Relaxed crystal structures

Ti5TaC3 (C2/m), relaxed in r2SCAN:
{"group": "C2/m", "cell": {"a": 5.325, "b": 9.304, "c": 9.871, "beta": 101.82}, "sites": [["Ta", "4i", 0.3768, 0, 0.122], ["Ti", "8j", 0.3801, 0.3318, 0.1191], ["Ti", "4i", 0.1224, 0, 0.3825], ["Ti", "8j", 0.1218, 0.3338, 0.3828], ["C", "2a", 0, 0, 0], ["C", "4g", 0, 0.3326, 0], ["C", "2d", 0, 0.5, 0.5], ["C", "4h", 0, 0.1667, 0.5]]}
